Relaxed structures from a DFT study of an N vacancy near the interface of pseudomorphic Al0.25Ga0.75N on GaN(0001)

They can include metastable forms and reference structures, such as a clean host or a free molecule. Learned potentials proposed many of the starting structures, and made any amorphous part.

A periodic cell (Al20Ga140N159, net moment 1 μB), relaxed in HSE06:
319
Lattice="12.7344 0 0 0 11.0283 0 0 0 25.7721" pbc="T T T"
N 9.518 1.822 0.602
N 3.171 1.83 0.67
N 6.349 1.834 0.747
N 12.72 1.838 0.707
N 1.583 4.589 0.711
N 4.77 4.583 0.714
N 7.947 4.589 0.71
N 11.135 4.59 0.706
N 3.175 7.345 0.712
N 6.356 7.343 0.672
N 12.725 7.349 0.668
N 9.54 7.352 0.712
N 1.581 10.103 0.711
N 4.758 10.098 0.716
N 11.127 10.104 0.709
N 7.946 10.092 0.751
Ga 1.583 0.916 1.335
Ga 4.751 0.909 1.348
Ga 7.945 0.91 1.343
Ga 11.119 0.917 1.316
Ga 3.175 3.663 1.337
Ga 9.538 3.661 1.317
Ga 12.726 3.674 1.346
Ga 1.577 6.431 1.335
Ga 4.769 6.425 1.336
Ga 7.945 6.431 1.336
Ga 11.136 6.433 1.333
Ga 3.169 9.181 1.35
Ga 6.346 9.171 1.349
Ga 12.722 9.182 1.334
Ga 6.358 3.671 1.353
Ga 9.541 9.183 1.353
N 1.582 0.916 3.292
N 4.761 0.913 3.303
N 7.956 0.918 3.297
N 11.126 0.92 3.277
N 3.175 3.669 3.295
N 6.36 3.674 3.306
N 9.543 3.664 3.277
N 12.726 3.673 3.297
N 1.58 6.43 3.292
N 4.768 6.428 3.294
N 7.95 6.429 3.294
N 11.135 6.43 3.29
N 3.172 9.185 3.302
N 6.354 9.181 3.304
N 9.544 9.185 3.306
N 12.724 9.185 3.291
Ga 3.172 1.834 3.937
Ga 6.358 1.833 3.93
Ga 9.543 1.835 3.935
Ga 12.722 1.833 3.924
Ga 1.584 4.592 3.93
Ga 4.766 4.591 3.933
Ga 7.954 4.59 3.927
Ga 11.132 4.59 3.923
Ga 3.175 7.346 3.931
Ga 6.358 7.344 3.937
Ga 9.543 7.347 3.932
Ga 12.725 7.349 3.932
Ga 1.581 10.105 3.93
Ga 4.764 10.103 3.937
Ga 7.95 10.104 3.93
Ga 11.134 10.109 3.927
N 3.176 1.836 5.891
N 6.361 1.835 5.887
N 9.546 1.837 5.888
N 12.727 1.835 5.882
N 1.586 4.593 5.886
N 4.769 4.593 5.889
N 7.956 4.592 5.885
N 11.135 4.593 5.881
N 3.177 7.349 5.888
N 6.361 7.348 5.891
N 9.545 7.349 5.888
N 12.728 7.35 5.887
N 1.585 10.107 5.887
N 4.768 10.106 5.892
N 7.952 10.107 5.887
N 11.137 10.11 5.884
Ga 1.584 0.917 6.523
Ga 4.769 0.917 6.524
Ga 7.953 0.917 6.523
Ga 11.137 0.918 6.524
Ga 3.177 3.675 6.524
Ga 6.362 3.674 6.522
Ga 9.546 3.675 6.524
Ga 12.728 3.674 6.52
Ga 1.586 6.431 6.523
Ga 4.769 6.43 6.525
Ga 7.954 6.43 6.524
Ga 11.136 6.43 6.522
Ga 3.176 9.187 6.525
Ga 6.361 9.188 6.524
Ga 9.545 9.189 6.521
Ga 12.728 9.189 6.522
N 1.587 0.919 8.478
N 4.772 0.919 8.479
N 7.956 0.919 8.478
N 11.139 0.919 8.479
N 3.18 3.676 8.479
N 6.364 3.676 8.48
N 9.548 3.676 8.479
N 12.731 3.676 8.479
N 1.588 6.433 8.478
N 4.771 6.433 8.48
N 7.956 6.432 8.479
N 11.139 6.432 8.477
N 3.179 9.19 8.482
N 6.364 9.19 8.479
N 9.548 9.19 8.48
N 12.73 9.19 8.478
Ga 3.18 1.838 9.113
Ga 6.364 1.837 9.116
Ga 9.548 1.838 9.113
Ga 12.731 1.837 9.116
Ga 1.59 4.596 9.115
Ga 4.771 4.596 9.116
Ga 7.957 4.596 9.116
Ga 11.139 4.596 9.116
Ga 3.18 7.351 9.117
Ga 6.364 7.352 9.114
Ga 9.548 7.351 9.115
Ga 12.731 7.352 9.113
Ga 1.587 10.11 9.116
Ga 4.773 10.11 9.116
Ga 7.955 10.11 9.116
Ga 11.14 10.11 9.115
N 0 1.837 11.072
N 3.184 1.84 11.067
N 6.367 1.837 11.072
N 9.551 1.84 11.067
N 1.594 4.598 11.072
N 4.773 4.598 11.073
N 7.961 4.598 11.073
N 11.14 4.599 11.072
N 0 7.354 11.067
N 3.183 7.351 11.074
N 6.367 7.354 11.068
N 9.55 7.351 11.072
N 1.589 10.112 11.073
N 4.777 10.112 11.073
N 7.956 10.112 11.072
N 11.145 10.112 11.072
Ga 1.594 0.922 11.711
Ga 4.773 0.922 11.711
Ga 7.961 0.922 11.711
Ga 11.141 0.922 11.71
Ga 0 3.679 11.699
Ga 3.184 3.676 11.711
Ga 6.367 3.678 11.699
Ga 9.551 3.676 11.711
Ga 1.59 6.436 11.711
Ga 4.777 6.436 11.712
Ga 7.957 6.437 11.711
Ga 11.144 6.437 11.71
Ga 0 9.19 11.711
Ga 3.184 9.192 11.701
Ga 6.367 9.19 11.711
Ga 9.55 9.192 11.698
N 0.003 3.681 13.646
N 6.369 3.68 13.647
N 3.186 9.193 13.649
N 9.552 9.194 13.646
N 1.626 0.94 13.671
N 4.748 0.939 13.672
N 7.992 0.94 13.671
N 11.116 0.94 13.671
N 3.187 3.645 13.672
N 9.553 3.646 13.671
N 1.564 6.454 13.672
N 4.808 6.454 13.673
N 7.93 6.455 13.672
N 11.175 6.456 13.671
N 0.003 9.159 13.671
N 6.369 9.159 13.672
Ga 0.005 1.844 14.285
Al 3.188 1.841 14.276
Ga 6.37 1.844 14.287
Al 9.554 1.842 14.272
Ga 1.594 4.598 14.289
Ga 4.78 4.598 14.29
Ga 7.958 4.599 14.287
Ga 11.148 4.6 14.286
Al 0.003 7.356 14.275
Ga 3.187 7.357 14.29
Al 6.369 7.356 14.277
Ga 9.553 7.359 14.289
Ga 1.596 10.112 14.289
Ga 4.777 10.112 14.291
Ga 7.963 10.112 14.287
Ga 11.143 10.11 14.286
N 3.192 1.843 16.171
N 9.558 1.845 16.167
N 0.009 1.879 16.241
N 6.373 1.878 16.243
N 1.569 4.582 16.245
N 4.812 4.582 16.247
N 7.931 4.585 16.243
N 11.181 4.587 16.241
N 0.005 7.357 16.17
N 3.189 7.391 16.247
N 6.371 7.358 16.173
N 9.554 7.394 16.246
N 1.627 10.096 16.245
N 4.75 10.096 16.248
N 7.993 10.097 16.243
N 11.116 10.094 16.242
Ga 1.607 0.928 16.847
Ga 7.972 0.929 16.843
Ga 11.146 0.926 16.837
Al 0.006 3.682 16.841
Al 6.373 3.679 16.847
Ga 9.556 3.679 16.838
Ga 1.589 6.442 16.849
Ga 11.153 6.446 16.849
Ga 0.004 9.187 16.848
Al 3.188 9.194 16.846
Al 9.553 9.197 16.847
Ga 4.777 0.928 16.852
Ga 3.191 3.672 16.851
Ga 4.788 6.441 16.852
Ga 7.956 6.443 16.851
Ga 6.373 9.188 16.854
N 0.008 3.684 18.734
N 6.377 3.675 18.742
N 3.189 9.192 18.738
N 9.55 9.202 18.742
N 1.637 0.943 18.804
N 4.758 0.942 18.811
N 8.007 0.948 18.796
N 11.129 0.94 18.789
N 3.194 3.643 18.809
N 9.559 3.658 18.79
N 1.564 6.457 18.807
N 4.815 6.453 18.811
N 7.932 6.459 18.81
N 11.177 6.466 18.807
N 0.005 9.159 18.806
N 6.377 9.162 18.813
Al 3.197 1.842 19.409
Ga 6.389 1.843 19.422
Ga 0.012 1.853 19.403
Al 9.573 1.853 19.371
Ga 1.594 4.596 19.409
Ga 4.795 4.59 19.419
Ga 7.958 4.597 19.409
Ga 11.158 4.604 19.404
Al 0.005 7.36 19.409
Ga 3.19 7.362 19.412
Al 6.373 7.36 19.413
Ga 9.552 7.374 19.417
Ga 1.604 10.11 19.409
Ga 4.773 10.109 19.412
Ga 7.97 10.128 19.425
Ga 11.139 10.112 19.408
N 9.619 1.881 21.239
N 3.2 1.838 21.298
N 0.005 7.362 21.299
N 6.37 7.359 21.301
N 0.023 1.885 21.362
N 6.399 1.859 21.386
N 1.572 4.58 21.368
N 4.828 4.566 21.381
N 7.932 4.58 21.37
N 11.19 4.601 21.363
N 3.19 7.385 21.371
N 9.546 7.413 21.381
N 1.626 10.093 21.369
N 4.74 10.088 21.368
N 7.987 10.131 21.39
N 11.108 10.098 21.369
Ga 11.156 0.935 21.947
Ga 9.569 3.686 21.948
Ga 1.614 0.926 21.968
Ga 4.783 0.918 21.971
Ga 8.061 0.984 22.039
Al 0.009 3.686 21.966
Ga 3.194 3.665 21.972
Al 6.387 3.652 21.99
Ga 1.586 6.44 21.971
Ga 4.791 6.431 21.975
Ga 7.951 6.442 21.974
Ga 11.149 6.459 21.971
Al 3.183 9.187 21.973
Ga 6.367 9.192 21.973
Al 9.534 9.222 21.99
Ga 12.732 9.19 21.97
N 1.621 0.934 23.927
N 4.709 0.914 23.924
N 11.123 0.94 23.909
N 3.181 3.626 23.93
N 6.392 3.586 23.889
N 9.561 3.66 23.91
N 12.732 3.685 23.862
N 4.807 6.417 23.933
N 7.913 6.441 23.931
N 1.546 6.451 23.929
N 11.157 6.482 23.929
N 6.326 9.12 23.925
N 3.162 9.172 23.867
N 12.711 9.156 23.928
N 9.48 9.253 23.889
Al 3.175 1.831 24.542
Ga 0.008 1.851 24.526
Al 9.595 1.871 24.467
Ga 4.793 4.547 24.534
Ga 1.589 4.592 24.529
Ga 7.947 4.575 24.53
Ga 11.152 4.618 24.526
Ga 3.18 7.339 24.53
Al 6.354 7.332 24.544
Ga 9.518 7.386 24.532
Al 12.725 7.36 24.54
Ga 1.581 10.102 24.529
Ga 4.745 10.088 24.532
Ga 11.111 10.111 24.529
Ga 6.386 1.698 24.564
Ga 7.842 10.183 24.569

A periodic cell (Al20Ga140N159, charge -1), relaxed in HSE06:
319
Lattice="12.7344 0 0 0 11.0283 0 0 0 25.7721" pbc="T T T"
N 9.492 1.808 0.554
N 3.156 1.825 0.679
N 12.709 1.837 0.708
N 1.577 4.586 0.715
N 4.761 4.576 0.721
N 7.939 4.582 0.711
N 11.13 4.586 0.707
N 3.167 7.339 0.717
N 6.345 7.33 0.68
N 9.533 7.345 0.715
N 12.717 7.347 0.672
N 1.571 10.1 0.715
N 4.745 10.09 0.725
N 11.116 10.1 0.709
N 6.323 1.833 0.794
N 7.933 10.068 0.799
Ga 1.567 0.913 1.333
Ga 7.931 0.9 1.333
Ga 11.091 0.921 1.287
Ga 9.528 3.638 1.287
Ga 3.168 3.656 1.337
Ga 12.717 3.67 1.34
Ga 1.569 6.427 1.333
Ga 4.761 6.415 1.334
Ga 7.939 6.421 1.331
Ga 11.126 6.427 1.327
Ga 3.158 9.176 1.348
Ga 12.709 9.183 1.329
Ga 4.737 0.902 1.357
Ga 6.35 3.663 1.353
Ga 6.333 9.159 1.359
Ga 9.53 9.175 1.353
N 1.572 0.911 3.295
N 4.747 0.904 3.318
N 7.949 0.913 3.304
N 11.115 0.917 3.265
N 3.167 3.664 3.3
N 6.353 3.674 3.316
N 9.537 3.656 3.265
N 12.72 3.669 3.297
N 1.572 6.426 3.295
N 4.758 6.422 3.299
N 7.944 6.424 3.296
N 11.129 6.424 3.29
N 3.161 9.179 3.307
N 6.34 9.172 3.319
N 9.541 9.178 3.315
N 12.716 9.182 3.292
Ga 3.161 1.829 3.937
Ga 6.351 1.828 3.921
Ga 9.534 1.83 3.927
Ga 12.709 1.828 3.913
Ga 1.577 4.587 3.926
Ga 4.759 4.586 3.932
Ga 7.952 4.583 3.919
Ga 11.122 4.583 3.912
Ga 3.167 7.341 3.929
Ga 6.351 7.335 3.937
Ga 9.537 7.342 3.928
Ga 12.716 7.345 3.926
Ga 1.572 10.101 3.927
Ga 4.753 10.096 3.941
Ga 7.942 10.099 3.92
Ga 11.126 10.109 3.919
N 3.169 1.833 5.895
N 6.355 1.831 5.888
N 9.541 1.834 5.887
N 12.72 1.832 5.878
N 1.58 4.59 5.887
N 4.763 4.589 5.893
N 7.953 4.588 5.884
N 11.13 4.589 5.877
N 3.172 7.346 5.89
N 6.356 7.342 5.895
N 9.541 7.345 5.889
N 12.723 7.348 5.886
N 1.579 10.104 5.888
N 4.761 10.101 5.899
N 7.947 10.103 5.887
N 11.133 10.108 5.883
Ga 1.577 0.914 6.519
Ga 4.764 0.914 6.521
Ga 7.947 0.913 6.515
Ga 11.132 0.915 6.519
Ga 3.171 3.672 6.522
Ga 6.359 3.67 6.516
Ga 9.542 3.671 6.519
Ga 12.722 3.67 6.513
Ga 1.58 6.428 6.519
Ga 4.763 6.427 6.524
Ga 7.951 6.425 6.52
Ga 11.132 6.426 6.516
Ga 3.17 9.184 6.524
Ga 6.357 9.183 6.52
Ga 9.541 9.186 6.514
Ga 12.722 9.187 6.517
N 1.585 0.917 8.477
N 4.77 0.917 8.479
N 7.954 0.917 8.476
N 11.138 0.917 8.477
N 3.178 3.675 8.48
N 6.362 3.675 8.479
N 9.546 3.675 8.477
N 12.729 3.674 8.476
N 1.586 6.431 8.478
N 4.769 6.431 8.481
N 7.954 6.43 8.478
N 11.138 6.43 8.475
N 3.176 9.187 8.484
N 6.362 9.188 8.479
N 9.546 9.188 8.477
N 12.728 9.188 8.476
Ga 3.178 1.836 9.111
Ga 6.363 1.835 9.111
Ga 9.546 1.836 9.109
Ga 12.729 1.836 9.113
Ga 1.587 4.594 9.112
Ga 4.77 4.594 9.114
Ga 7.956 4.594 9.113
Ga 11.137 4.594 9.112
Ga 3.178 7.349 9.116
Ga 9.546 7.349 9.11
Ga 6.363 7.35 9.111
Ga 12.729 7.351 9.109
Ga 1.585 10.108 9.114
Ga 4.772 10.108 9.113
Ga 7.953 10.108 9.111
Ga 11.139 10.108 9.111
N 0.002 1.838 11.069
N 3.185 1.84 11.065
N 6.368 1.837 11.069
N 9.552 1.84 11.063
N 1.596 4.599 11.07
N 4.774 4.599 11.071
N 7.962 4.599 11.07
N 11.142 4.599 11.069
N 0.001 7.354 11.064
N 3.184 7.351 11.073
N 6.367 7.354 11.066
N 9.551 7.351 11.067
N 1.591 10.112 11.071
N 4.778 10.112 11.071
N 7.957 10.112 11.069
N 11.146 10.112 11.069
Ga 1.596 0.922 11.71
Ga 4.775 0.922 11.71
Ga 7.962 0.922 11.708
Ga 11.142 0.922 11.707
Ga 0.002 3.679 11.696
Ga 3.185 3.676 11.71
Ga 6.368 3.678 11.697
Ga 9.552 3.677 11.708
Ga 1.591 6.437 11.711
Ga 4.779 6.436 11.713
Ga 7.958 6.438 11.709
Ga 11.145 6.438 11.708
Ga 0.002 9.19 11.709
Ga 3.185 9.192 11.701
Ga 6.368 9.19 11.71
Ga 9.551 9.192 11.695
N 0.009 3.683 13.641
N 6.372 3.682 13.642
N 3.191 9.195 13.648
N 9.556 9.195 13.64
N 1.632 0.941 13.668
N 4.753 0.941 13.668
N 7.996 0.942 13.665
N 11.121 0.941 13.665
N 3.191 3.646 13.67
N 9.557 3.65 13.666
N 1.569 6.456 13.67
N 4.812 6.456 13.672
N 7.934 6.459 13.668
N 11.179 6.46 13.666
N 0.008 9.161 13.667
N 6.372 9.161 13.669
Ga 0.011 1.847 14.283
Al 3.194 1.843 14.277
Ga 6.374 1.846 14.288
Al 9.559 1.845 14.269
Ga 1.599 4.6 14.29
Ga 4.785 4.599 14.293
Ga 7.961 4.603 14.286
Ga 11.154 4.604 14.283
Al 0.007 7.359 14.276
Ga 3.191 7.359 14.293
Al 6.374 7.36 14.28
Ga 9.556 7.362 14.29
Ga 1.601 10.114 14.29
Ga 4.782 10.114 14.294
Ga 7.967 10.114 14.287
Ga 11.147 10.111 14.284
N 3.202 1.846 16.169
N 0.021 1.885 16.232
N 6.38 1.882 16.237
N 9.567 1.85 16.158
N 1.578 4.587 16.243
N 4.82 4.585 16.246
N 7.934 4.591 16.235
N 11.191 4.594 16.233
N 0.012 7.362 16.168
N 3.196 7.394 16.247
N 6.377 7.364 16.173
N 9.559 7.399 16.243
N 1.634 10.099 16.243
N 4.758 10.1 16.247
N 7.999 10.101 16.237
N 11.122 10.094 16.234
Ga 7.98 0.933 16.844
Ga 11.158 0.928 16.828
Al 0.014 3.687 16.841
Ga 9.563 3.689 16.829
Ga 1.617 0.932 16.85
Ga 4.788 0.933 16.861
Ga 3.2 3.676 16.857
Al 6.381 3.681 16.853
Ga 1.596 6.446 16.854
Ga 4.796 6.444 16.86
Ga 7.962 6.448 16.858
Ga 11.159 6.452 16.854
Ga 0.01 9.191 16.852
Al 3.197 9.198 16.851
Ga 6.382 9.194 16.863
Al 9.557 9.203 16.852
N 0.017 3.692 18.729
N 6.387 3.676 18.741
N 3.197 9.196 18.74
N 9.554 9.212 18.742
N 1.651 0.947 18.801
N 4.774 0.947 18.812
N 11.151 0.94 18.767
N 8.024 0.958 18.785
N 3.205 3.648 18.81
N 9.569 3.679 18.767
N 1.572 6.462 18.808
N 4.824 6.456 18.814
N 7.939 6.467 18.81
N 11.183 6.478 18.806
N 0.013 9.165 18.804
N 6.387 9.171 18.815
Al 9.598 1.869 19.345
Al 3.212 1.845 19.416
Ga 6.413 1.843 19.449
Ga 0.023 1.858 19.405
Ga 1.604 4.599 19.415
Ga 4.811 4.59 19.432
Ga 7.966 4.601 19.416
Ga 11.165 4.613 19.407
Al 0.012 7.367 19.414
Ga 3.2 7.365 19.42
Al 6.382 7.368 19.422
Ga 9.556 7.387 19.43
Ga 1.612 10.116 19.415
Ga 4.783 10.114 19.423
Ga 11.143 10.119 19.413
Ga 7.98 10.149 19.452
N 9.693 1.927 21.172
N 3.215 1.84 21.298
N 0.012 7.372 21.301
N 6.375 7.363 21.304
N 0.049 1.895 21.356
N 6.427 1.851 21.395
N 1.585 4.586 21.369
N 4.844 4.562 21.39
N 7.939 4.583 21.371
N 11.209 4.626 21.359
N 3.198 7.385 21.375
N 9.547 7.429 21.39
N 1.631 10.097 21.37
N 4.743 10.089 21.371
N 11.109 10.106 21.369
N 7.99 10.159 21.401
Ga 11.169 0.952 21.939
Ga 9.588 3.694 21.941
Ga 1.629 0.932 21.974
Ga 4.807 0.922 21.983
Al 6.406 3.63 22.013
Al 0.018 3.695 21.966
Ga 3.206 3.664 21.979
Ga 1.59 6.446 21.976
Ga 4.802 6.428 21.985
Ga 7.954 6.444 21.982
Ga 11.152 6.475 21.978
Al 3.188 9.188 21.98
Ga 6.381 9.204 21.987
Al 9.519 9.248 22.012
Ga 12.73 9.2 21.976
Ga 8.167 1.05 22.138
N 1.613 0.934 23.931
N 4.667 0.899 23.925
N 11.148 0.947 23.899
N 6.4 3.534 23.91
N 3.177 3.62 23.935
N 0 3.693 23.861
N 9.582 3.688 23.901
N 4.8 6.389 23.942
N 7.906 6.432 23.938
N 1.539 6.451 23.933
N 11.149 6.5 23.934
N 6.289 9.082 23.928
N 3.143 9.159 23.872
N 12.698 9.161 23.932
N 9.436 9.283 23.909
Al 9.545 1.847 24.35
Al 3.165 1.824 24.545
Ga 0.001 1.855 24.523
Ga 4.808 4.512 24.537
Ga 1.59 4.592 24.529
Ga 7.947 4.554 24.523
Ga 11.15 4.629 24.522
Ga 3.178 7.327 24.531
Al 6.343 7.316 24.547
Ga 9.498 7.41 24.531
Al 12.717 7.367 24.541
Ga 1.569 10.102 24.528
Ga 4.729 10.077 24.53
Ga 11.084 10.124 24.521
Ga 6.403 1.562 24.602
Ga 7.732 10.258 24.608

A periodic cell (Al20Ga140N159, charge -2, net moment 1 μB), relaxed in HSE06:
319
Lattice="12.7344 0 0 0 11.0283 0 0 0 25.7721" pbc="T T T"
N 9.491 1.808 0.548
N 3.156 1.825 0.674
N 12.709 1.837 0.704
N 1.577 4.586 0.71
N 4.761 4.576 0.717
N 7.939 4.582 0.707
N 11.13 4.586 0.702
N 3.167 7.34 0.713
N 6.345 7.33 0.676
N 9.532 7.345 0.711
N 12.718 7.347 0.667
N 1.571 10.1 0.71
N 4.745 10.09 0.72
N 11.116 10.101 0.704
N 6.323 1.833 0.788
N 7.933 10.068 0.792
Ga 1.567 0.913 1.332
Ga 7.931 0.901 1.331
Ga 11.091 0.922 1.286
Ga 9.528 3.638 1.285
Ga 3.168 3.657 1.336
Ga 12.717 3.671 1.339
Ga 1.568 6.428 1.332
Ga 4.761 6.415 1.333
Ga 7.939 6.421 1.33
Ga 11.126 6.428 1.325
Ga 3.158 9.177 1.347
Ga 12.708 9.183 1.328
Ga 4.736 0.903 1.356
Ga 6.35 3.663 1.352
Ga 6.333 9.159 1.357
Ga 9.53 9.176 1.351
N 1.572 0.911 3.291
N 4.747 0.904 3.313
N 7.95 0.913 3.298
N 11.115 0.918 3.26
N 3.167 3.664 3.295
N 6.353 3.674 3.311
N 9.537 3.656 3.26
N 12.72 3.669 3.293
N 1.573 6.426 3.291
N 4.759 6.422 3.294
N 7.944 6.424 3.291
N 11.129 6.425 3.286
N 3.162 9.179 3.303
N 6.34 9.172 3.314
N 9.541 9.178 3.31
N 12.716 9.182 3.288
Ga 3.161 1.829 3.937
Ga 6.351 1.829 3.921
Ga 9.535 1.831 3.926
Ga 12.709 1.828 3.914
Ga 1.577 4.588 3.926
Ga 4.76 4.586 3.932
Ga 7.952 4.583 3.919
Ga 11.122 4.584 3.912
Ga 3.167 7.341 3.929
Ga 6.351 7.336 3.936
Ga 9.537 7.342 3.928
Ga 12.717 7.346 3.926
Ga 1.571 10.101 3.927
Ga 4.753 10.096 3.941
Ga 7.942 10.099 3.92
Ga 11.126 10.109 3.918
N 3.168 1.833 5.892
N 6.355 1.831 5.885
N 9.541 1.834 5.884
N 12.72 1.832 5.876
N 1.58 4.59 5.884
N 4.763 4.59 5.89
N 7.953 4.588 5.881
N 11.13 4.589 5.875
N 3.172 7.346 5.887
N 6.356 7.342 5.892
N 9.54 7.345 5.886
N 12.723 7.348 5.884
N 1.579 10.104 5.885
N 4.761 10.102 5.896
N 7.947 10.103 5.884
N 11.133 10.109 5.88
Ga 1.577 0.914 6.52
Ga 4.764 0.914 6.522
Ga 7.947 0.913 6.516
Ga 11.132 0.915 6.52
Ga 3.171 3.672 6.523
Ga 6.359 3.67 6.518
Ga 9.542 3.671 6.519
Ga 12.721 3.67 6.515
Ga 1.58 6.428 6.521
Ga 4.763 6.427 6.525
Ga 7.95 6.425 6.521
Ga 11.132 6.426 6.517
Ga 3.17 9.184 6.525
Ga 6.357 9.184 6.521
Ga 9.54 9.187 6.516
Ga 12.721 9.187 6.519
N 1.585 0.917 8.478
N 4.77 0.917 8.479
N 7.954 0.917 8.476
N 11.138 0.917 8.477
N 3.178 3.675 8.48
N 6.363 3.675 8.479
N 9.547 3.675 8.477
N 12.729 3.674 8.476
N 1.587 6.431 8.478
N 4.769 6.431 8.481
N 7.954 6.43 8.478
N 11.138 6.43 8.475
N 3.177 9.188 8.484
N 6.362 9.188 8.479
N 9.546 9.188 8.477
N 12.729 9.188 8.476
Ga 3.179 1.836 9.112
Ga 6.363 1.835 9.113
Ga 9.546 1.837 9.111
Ga 12.729 1.836 9.114
Ga 1.588 4.594 9.114
Ga 4.77 4.594 9.116
Ga 7.956 4.594 9.115
Ga 11.137 4.594 9.114
Ga 3.178 7.349 9.118
Ga 9.547 7.349 9.112
Ga 6.363 7.35 9.113
Ga 12.729 7.351 9.111
Ga 1.585 10.108 9.116
Ga 4.772 10.108 9.115
Ga 7.954 10.108 9.113
Ga 11.139 10.108 9.113
N 0.001 1.838 11.073
N 3.184 1.84 11.068
N 6.367 1.837 11.073
N 9.551 1.84 11.067
N 1.595 4.599 11.073
N 4.773 4.599 11.074
N 7.961 4.599 11.073
N 11.141 4.599 11.072
N 0.001 7.354 11.067
N 3.184 7.351 11.077
N 6.367 7.354 11.069
N 9.551 7.351 11.071
N 1.59 10.113 11.074
N 4.778 10.112 11.074
N 7.956 10.113 11.072
N 11.145 10.112 11.072
Ga 1.596 0.922 11.711
Ga 4.774 0.922 11.712
Ga 7.962 0.922 11.71
Ga 11.142 0.922 11.709
Ga 0.002 3.679 11.698
Ga 3.185 3.676 11.712
Ga 6.368 3.678 11.699
Ga 9.552 3.677 11.71
Ga 1.591 6.437 11.713
Ga 4.779 6.436 11.714
Ga 7.957 6.438 11.711
Ga 11.145 6.438 11.71
Ga 0.001 9.19 11.711
Ga 3.185 9.192 11.702
Ga 6.367 9.19 11.712
Ga 9.551 9.192 11.697
N 0.009 3.683 13.646
N 6.373 3.681 13.647
N 9.556 9.195 13.645
N 1.633 0.941 13.673
N 4.753 0.941 13.674
N 7.997 0.942 13.671
N 11.121 0.941 13.671
N 3.192 3.646 13.675
N 9.558 3.649 13.671
N 1.569 6.456 13.676
N 4.813 6.456 13.677
N 7.934 6.459 13.673
N 11.179 6.46 13.671
N 0.008 9.16 13.672
N 3.192 9.195 13.652
N 6.373 9.16 13.674
Ga 0.011 1.847 14.284
Al 3.194 1.843 14.279
Ga 6.375 1.846 14.289
Al 9.559 1.845 14.271
Ga 1.599 4.6 14.291
Ga 4.786 4.599 14.294
Ga 7.961 4.602 14.287
Ga 11.154 4.604 14.284
Al 0.007 7.359 14.277
Ga 3.192 7.359 14.294
Al 6.374 7.359 14.282
Ga 9.556 7.362 14.292
Ga 1.601 10.113 14.291
Ga 4.782 10.114 14.295
Ga 7.967 10.114 14.289
Ga 11.147 10.111 14.285
N 3.202 1.846 16.173
N 0.02 1.885 16.236
N 6.38 1.882 16.241
N 9.567 1.85 16.162
N 1.577 4.587 16.247
N 7.934 4.591 16.24
N 11.191 4.594 16.237
N 0.012 7.361 16.171
N 6.377 7.363 16.177
N 9.559 7.399 16.248
N 1.634 10.099 16.247
N 7.999 10.101 16.242
N 11.121 10.094 16.238
N 4.82 4.585 16.251
N 3.196 7.394 16.251
N 4.757 10.1 16.252
Ga 7.98 0.933 16.844
Ga 11.158 0.928 16.828
Al 0.014 3.687 16.842
Ga 9.563 3.689 16.829
Ga 1.617 0.932 16.85
Ga 4.788 0.933 16.861
Ga 3.2 3.676 16.857
Al 6.381 3.68 16.854
Ga 1.596 6.446 16.854
Ga 4.796 6.443 16.86
Ga 7.962 6.448 16.858
Ga 11.159 6.452 16.854
Ga 0.01 9.191 16.852
Al 3.197 9.198 16.852
Ga 6.382 9.194 16.863
Al 9.557 9.203 16.853
N 0.017 3.691 18.731
N 6.388 3.675 18.744
N 3.197 9.196 18.741
N 9.554 9.212 18.744
N 1.651 0.947 18.803
N 4.774 0.947 18.814
N 11.15 0.939 18.768
N 8.024 0.958 18.787
N 3.205 3.648 18.812
N 9.569 3.678 18.769
N 1.571 6.462 18.81
N 4.825 6.455 18.816
N 7.939 6.467 18.813
N 11.184 6.477 18.808
N 0.013 9.165 18.806
N 6.388 9.17 18.818
Al 9.597 1.869 19.344
Al 3.212 1.844 19.415
Ga 6.413 1.842 19.449
Ga 0.023 1.858 19.404
Ga 1.604 4.599 19.414
Ga 4.811 4.589 19.431
Ga 7.966 4.601 19.415
Ga 11.165 4.612 19.405
Al 0.012 7.367 19.414
Ga 3.2 7.365 19.419
Al 6.382 7.368 19.421
Ga 9.556 7.387 19.429
Ga 1.612 10.115 19.414
Ga 4.783 10.114 19.422
Ga 11.143 10.119 19.412
Ga 7.98 10.149 19.452
N 9.693 1.927 21.171
N 3.215 1.84 21.298
N 0.012 7.372 21.3
N 6.375 7.363 21.304
N 0.049 1.895 21.355
N 6.427 1.851 21.396
N 1.585 4.586 21.368
N 4.844 4.561 21.39
N 7.939 4.583 21.371
N 11.209 4.625 21.358
N 3.198 7.385 21.375
N 9.547 7.429 21.389
N 1.631 10.097 21.37
N 4.743 10.089 21.371
N 11.109 10.106 21.368
N 7.99 10.158 21.401
Ga 11.169 0.952 21.937
Ga 9.588 3.694 21.939
Ga 1.629 0.932 21.973
Ga 4.807 0.922 21.982
Al 6.406 3.629 22.011
Al 0.018 3.694 21.964
Ga 3.206 3.664 21.977
Ga 1.59 6.445 21.974
Ga 4.802 6.428 21.983
Ga 7.954 6.444 21.98
Ga 11.152 6.475 21.976
Al 3.188 9.188 21.978
Ga 6.381 9.204 21.986
Al 9.519 9.248 22.01
Ga 12.73 9.2 21.974
Ga 8.167 1.049 22.141
N 1.613 0.934 23.928
N 4.665 0.899 23.923
N 11.148 0.947 23.896
N 6.4 3.534 23.907
N 3.177 3.62 23.932
N 0.001 3.693 23.858
N 9.583 3.688 23.898
N 4.8 6.389 23.939
N 7.906 6.432 23.934
N 1.539 6.451 23.93
N 11.15 6.501 23.931
N 6.288 9.08 23.925
N 3.143 9.159 23.869
N 12.698 9.161 23.929
N 9.436 9.282 23.906
Al 9.545 1.848 24.349
Al 3.165 1.824 24.544
Ga 0.001 1.855 24.521
Ga 4.809 4.511 24.535
Ga 1.59 4.592 24.527
Ga 7.948 4.553 24.522
Ga 11.151 4.63 24.52
Ga 3.179 7.327 24.53
Al 6.343 7.315 24.545
Ga 9.498 7.41 24.529
Al 12.717 7.367 24.538
Ga 1.569 10.102 24.526
Ga 4.729 10.077 24.529
Ga 11.084 10.124 24.52
Ga 6.403 1.561 24.6
Ga 7.732 10.258 24.603
